Relaxed structures: amorphous Fe78P12Ni10

A learned potential made each cell by melting and quenching, and DFT then relaxed it at 0 K.

A cell of the glass, with its volume free (78 Fe, 10 Ni and 12 P atoms), relaxed in r2SCAN:
100
Lattice="10.5853 0 0 0 10.5853 0 0 0 10.5853" pbc="T T T"
P 8.479 7.577 0.226
Ni 6.289 4.207 0.346
Fe 5.619 0.227 0.438
Fe 10.395 3.904 0.412
P 5.748 7.152 0.555
Fe 4.183 8.889 0.579
Fe 1.891 2.321 0.845
Fe 8.272 5.303 0.817
Fe 10.401 0.568 1.028
Fe 3.71 6.311 0.979
Fe 10.494 6.559 1.031
Fe 1.901 9.982 1.095
Ni 6.977 8.863 1.272
Fe 3.792 3.927 1.397
Fe 7.815 0.573 1.735
Fe 3.778 1.102 1.756
Fe 8.412 2.948 1.931
Fe 2.039 7.612 1.899
Fe 9.689 8.941 1.865
Fe 1.51 4.797 1.955
Fe 5.815 2.466 2.119
Fe 5.852 5.486 2.28
Fe 8.323 6.982 2.626
P 1.361 0.949 2.718
Ni 0.194 2.761 2.685
P 3.596 9.244 2.693
Fe 9.666 4.857 2.781
Fe 5.376 7.735 2.875
Fe 5.603 10.474 2.861
Fe 2.693 2.87 3.318
Fe 3.239 5.619 3.343
Fe 9.615 0.493 3.456
Fe 0.554 6.689 3.493
Fe 7.592 9.34 3.606
Fe 1.031 9.374 3.629
P 4.961 4.059 3.727
Ni 7.366 1.685 3.873
Fe 7.389 4.451 3.89
Fe 3.133 0.331 3.994
Fe 2.967 7.835 4.308
Ni 9.578 8.317 4.361
Fe 4.929 1.931 4.566
Fe 9.309 3.024 4.582
Fe 0.871 4.311 4.587
Fe 6.934 6.995 4.63
Fe 0.807 1.473 4.941
Fe 9.173 5.966 4.947
P 6.504 0.083 5.144
Fe 5.029 8.94 5.055
Fe 4.767 6.243 5.268
Fe 3.4 3.923 5.355
P 2.364 5.909 5.587
Ni 1.001 7.598 5.679
Fe 8.626 0.76 5.832
P 2.877 1.76 5.782
Fe 2.449 9.779 5.88
Fe 10.577 9.931 5.869
Fe 5.831 4.114 5.951
Fe 8.011 8.741 6.062
Fe 4.552 0.325 6.438
Fe 6.467 1.9 6.547
Ni 8.158 3.586 6.523
Fe 10.134 4.972 6.834
Ni 3.277 7.662 6.811
Fe 1.628 3.513 6.949
Fe 10.154 2.207 6.954
Fe 7.816 6.03 7.07
Fe 9.866 7.622 7.16
Fe 5.874 7.84 7.18
Fe 3.414 5.127 7.504
Fe 6.88 10.141 7.532
Fe 1.725 0.855 7.601
Fe 4.138 2.517 7.647
P 5.538 5.659 7.659
Fe 1.375 8.97 7.85
Fe 1.352 6.461 7.953
Fe 9.581 10.194 7.988
Fe 4.019 9.46 8.244
Fe 8.089 1.617 8.315
Fe 6.254 3.525 8.411
Fe 8.064 8.154 8.545
Ni 5.554 0.91 8.774
P 0.446 4.309 8.788
Fe 8.63 3.905 9.058
Fe 4.196 7.12 9.125
Fe 9.61 6.129 9.242
Fe 0.329 2.003 9.272
Fe 2.44 3.31 9.345
Fe 6.858 6.187 9.46
Ni 6.006 8.897 9.484
Fe 4.435 4.776 9.636
P 0.905 10.43 9.628
Fe 3.064 0.622 9.736
Fe 10.324 8.476 9.764
Fe 2.142 8.164 10.017
Fe 8.093 10.203 10.034
Fe 1.857 5.628 10.199
Fe 4.551 2.433 10.297
Fe 6.913 2.106 10.449
P 9.056 1.917 10.495

A cell of the glass, with its volume free (78 Fe, 10 Ni and 12 P atoms), relaxed in r2SCAN:
100
Lattice="10.5814 0 0 0 10.5814 0 0 0 10.5814" pbc="T T T"
Fe 5.149 8.675 0.029
Ni 8.989 5.095 0.067
Fe 0.012 3.156 0.187
P 0.41 10.011 0.198
Fe 9.374 8.542 0.264
Ni 7.317 7.11 0.419
Fe 2.642 9.485 0.405
P 3.194 1.188 0.54
Fe 6.573 4.571 0.722
Ni 4.99 2.462 0.837
Fe 7.268 9.726 1.01
Fe 2.446 3.254 1.181
Ni 5.1 6.452 1.293
Fe 1.066 1.18 1.49
P 9.261 6.563 1.535
Fe 4.903 0.019 1.6
Fe 7.291 1.688 1.563
Fe 0.792 7.979 1.553
Fe 0.68 5.121 1.689
P 3.05 5.675 1.81
P 9.617 2.025 2.021
Fe 8.813 4.161 2.153
Fe 3.48 8.172 2.186
Fe 9.553 10.309 2.21
Fe 4.676 4.197 2.519
Fe 5.91 8.315 2.474
Fe 8.37 8.216 2.781
P 6.835 3.681 3.008
Fe 7.096 6.098 3.019
Fe 3.008 1.603 3.057
Fe 1.777 9.78 3.111
Fe 6.864 10.421 3.221
Fe 2.183 4.341 3.435
Fe 5.563 1.853 3.45
Fe 1.848 6.786 3.528
Ni 10.56 3.41 3.615
Fe 10.027 6.048 3.641
Fe 4.54 6.623 3.85
P 10.521 8.443 3.77
Fe 4.473 9.986 3.912
Fe 8.233 1.877 4.025
Fe 0.149 1.087 4.252
P 3.858 3.361 4.532
Fe 8.721 9.954 4.501
Fe 8.359 4.539 4.695
Fe 5.627 4.603 4.77
Fe 2.987 8.347 4.943
Fe 6.386 8.587 5.035
Fe 2.315 0.215 5.161
Fe 8.8 7.519 5.171
Fe 1.837 2.664 5.305
Ni 4.328 1.429 5.413
P 6.851 6.343 5.403
Fe 0.62 4.888 5.524
Fe 6.521 0.335 5.635
Fe 3.021 5.388 5.728
Fe 0.791 7.226 5.671
Fe 0.134 9.621 5.753
Fe 9.84 3.078 6.045
Fe 6.672 2.698 6.072
Fe 8.957 0.959 6.267
Fe 4.908 7.127 6.533
Fe 4.208 9.787 6.469
Fe 9.075 5.731 6.738
Fe 0.683 1.119 6.87
Fe 4.15 3.387 6.876
Fe 8.176 9.379 6.862
P 2.678 7.361 6.994
Fe 5.985 4.986 7.122
Ni 2.899 1.291 7.344
P 10.054 8.004 7.29
Ni 1.954 9.566 7.344
Fe 7.199 7.286 7.504
Fe 1.626 3.497 7.565
Fe 5.257 1.24 7.663
P 8.075 3.426 7.694
Fe 1.074 6.056 7.91
Fe 5.862 9.358 7.971
Fe 7.588 0.981 8.194
Fe 3.602 5.357 8.239
Fe 9.903 2.085 8.542
Fe 9.995 10.106 8.453
Fe 10.027 4.472 8.594
Fe 3.763 8.151 8.718
Ni 7.503 5.194 8.935
Fe 5.825 3.286 9.028
Fe 9.09 7.015 8.998
Fe 3.82 10.519 9.147
Fe 3.524 2.627 9.254
Fe 5.534 6.487 9.347
Fe 1.146 8.401 9.259
Fe 7.692 9.189 9.335
Fe 1.416 1.106 9.428
Fe 1.784 4.463 9.768
Fe 6.132 0.706 10.03
Fe 8.058 2.909 10.029
Fe 0.375 6.378 10.302
Fe 8.939 0.658 10.476
Ni 4.189 4.645 10.535
Fe 2.878 6.874 10.471

A cell of the glass, with its volume free (78 Fe, 10 Ni and 12 P atoms), relaxed in r2SCAN:
100
Lattice="10.6056 0 0 0 10.6056 0 0 0 10.6056" pbc="T T T"
Fe 7.596 7.452 0.019
Ni 5.568 8.932 0.086
Fe 8.93 3.34 0.414
Fe 8.608 9.931 0.402
Fe 4.39 4.859 0.454
Fe 0.948 2.666 0.785
Fe 10.011 7.568 0.842
P 5.623 6.715 0.939
P 6.719 3.613 1.012
Fe 0.192 5.197 0.959
Fe 6.756 1.03 1.057
Fe 2.241 6.751 1.058
Fe 4.289 0.119 1.218
P 0.521 0.282 1.2
Fe 8.192 5.358 1.559
Ni 4.894 2.651 1.719
Ni 2.02 9.454 1.829
Fe 9.403 1.465 1.902
Fe 4.162 8.194 1.945
Fe 2.526 4.03 2.034
P 8.247 8.425 2.193
Fe 2.797 1.517 2.492
Fe 6.159 9.427 2.473
P 0.854 7.748 2.63
Fe 3.942 5.923 2.747
Fe 10.137 3.752 2.759
Fe 7.629 2.681 2.918
Fe 5.921 4.622 2.874
Fe 6.747 6.822 2.869
Fe 10.099 9.494 2.888
Fe 9.518 6.616 3.103
Ni 1.314 5.692 3.183
Fe 8.044 0.134 3.299
Fe 5.515 1.165 3.429
Fe 0.708 0.863 3.627
Fe 3.792 9.933 3.565
Fe 4.06 3.189 4.026
Fe 8.244 4.785 4.027
Fe 2.645 7.751 3.958
Fe 1.506 3.043 4.291
Fe 5.104 7.766 4.346
Ni 7.91 8.362 4.438
Fe 9.636 2.451 4.765
P 4.771 5.25 4.825
Fe 6.035 9.992 4.912
Fe 10.557 5.1 4.966
Fe 10.505 7.969 4.953
Fe 3.188 1.028 5.078
Fe 6.434 3.581 5.085
Fe 2.558 5.104 5.078
Ni 1.606 9.666 5.225
Fe 7.503 1.438 5.268
Fe 6.675 6.129 5.442
Fe 9.592 10.419 5.352
P 8.826 6.485 5.542
P 5.138 1.935 5.799
Fe 3.778 8.991 6.021
Fe 1.725 7.06 6.117
Fe 1.045 1.278 6.18
Fe 8.505 4.219 6.423
Fe 3.013 3.256 6.464
Fe 0.507 3.621 6.686
Fe 6.181 8.209 6.658
Fe 4.277 6.308 6.83
Fe 8.712 8.423 6.756
P 7.771 10.58 6.984
Fe 5.495 0.087 7.122
Fe 9.466 1.923 7.343
Fe 0.645 8.842 7.345
Fe 6.796 2.236 7.435
Fe 10.211 6.174 7.433
Fe 6.124 4.528 7.469
Fe 2.008 5.256 7.754
Fe 2.932 10.59 7.756
Ni 4.319 2.084 7.976
Fe 7.677 6.468 7.974
Ni 2.862 7.898 8.061
P 0.811 0.437 8.403
P 4.716 9.045 8.414
Ni 9.418 10.229 8.364
Fe 1.837 2.53 8.578
Fe 8.281 3.626 8.698
Fe 4.083 4.348 8.699
Fe 7.133 9.099 8.804
Fe 5.381 6.93 9.018
Fe 0.05 4.041 9.148
Fe 9.398 8.023 9.063
Fe 7.641 1.004 9.324
Fe 0.883 6.788 9.487
Fe 5.072 0.451 9.571
P 3.192 6.37 9.562
Fe 5.911 2.789 9.705
Fe 9.158 5.735 9.828
Fe 10.016 1.494 9.929
Fe 6.702 5.135 9.889
Ni 0.565 9.406 10.048
Fe 2.102 4.496 10.215
Fe 2.279 0.517 10.314
Fe 3.105 8.807 10.258
Fe 3.504 2.474 10.488

A cell of the glass, with its volume free (78 Fe, 10 Ni and 12 P atoms), relaxed in r2SCAN:
100
Lattice="10.5958 0 0 0 10.5958 0 0 0 10.5958" pbc="T T T"
P 8.535 7.074 0.141
Fe 0.453 1.664 0.272
Fe 6.844 5.488 0.264
Ni 8.115 1.237 0.459
Fe 2.509 5.199 0.516
Fe 3.558 0.224 0.629
Fe 2.839 2.629 0.625
Ni 8.202 9.249 0.625
Fe 4.973 3.872 0.723
P 0.541 3.988 0.76
Fe 5.272 9.023 1.088
Fe 5.617 1.461 1.326
Fe 7.273 3.417 1.495
Fe 8.904 5.26 1.52
Fe 4.651 6.555 1.733
Fe 10.388 7.363 1.704
Fe 2.491 8.891 1.9
Fe 9.628 2.834 1.959
Fe 7.202 7.477 1.953
Fe 9.748 0.208 2.07
Fe 1.534 0.602 2.323
Fe 2.036 6.586 2.51
Fe 3.519 4.39 2.572
Fe 6.936 10.025 2.571
Fe 1.424 3.018 2.751
Fe 3.593 1.855 2.929
Fe 6.515 5.419 2.903
P 8.927 8.777 2.909
Fe 0.176 5.051 2.996
Fe 7.834 1.771 3.099
Fe 4.293 10.066 3.112
Fe 5.649 3.284 3.362
P 5.395 8.073 3.378
Fe 0.586 8.861 3.547
P 5.754 1.048 3.674
Fe 9.083 6.586 3.715
P 10.125 2.032 3.993
Fe 8.355 4.043 4.055
Fe 4.339 5.893 4.222
Fe 3.074 7.991 4.225
Fe 8.758 10.573 4.284
Fe 2.37 10.328 4.424
Ni 2.122 4.9 4.504
Fe 7.387 8.307 4.584
Fe 0.677 6.65 4.931
Fe 1.743 2.182 5.047
Fe 3.888 3.473 5.076
P 7.38 6.1 5.099
Fe 4.131 1.134 5.323
Fe 0.232 0.248 5.419
Fe 6.86 2.106 5.445
Fe 10.465 4.12 5.374
Fe 6.165 10.196 5.448
Ni 6.131 4.472 5.5
Fe 9.67 8.476 5.529
Fe 5.298 7.46 5.709
Ni 1.38 8.757 6.044
Fe 9.195 2.054 6.154
Ni 9.18 5.901 6.275
Fe 3.881 9.199 6.331
Fe 2.722 6.845 6.398
Fe 8.376 10.282 6.564
Fe 4.256 5.114 6.83
Fe 2.269 0.222 6.946
Fe 1.83 4.433 6.85
Ni 6.917 6.66 7.216
Fe 3.146 2.447 7.333
Ni 5.445 2.933 7.265
Fe 7.835 3.767 7.289
P 4.858 0.536 7.388
Fe 0.71 2.045 7.374
Fe 0.288 6.996 7.581
P 8.665 8.072 7.577
Fe 6.268 9.055 7.611
Fe 7.013 1.179 7.892
Fe 10.111 4.153 7.894
Fe 10.594 10.104 7.866
Fe 4.478 7.286 8.114
Fe 2.089 8.537 8.364
Fe 9.208 1.733 8.679
Fe 6.094 4.942 8.662
Fe 2.339 6.038 8.748
Fe 8.553 5.86 8.793
Fe 8.176 9.899 8.881
Fe 3.766 4.049 9.028
Fe 4.129 9.668 9.005
Ni 2.161 1.012 9.222
Fe 1.415 3.477 9.229
Fe 4.52 1.752 9.459
Fe 10.051 8.241 9.543
Fe 6.716 2.809 9.689
Fe 6.299 7.753 9.796
Ni 0.09 5.699 10.009
Fe 6.175 10.575 10.042
P 4.594 5.908 10.106
Fe 9.011 3.673 10.165
P 9.816 10.479 10.249
Fe 3.516 7.864 10.466
Fe 1.398 9.764 10.475
P 1.353 7.414 10.588
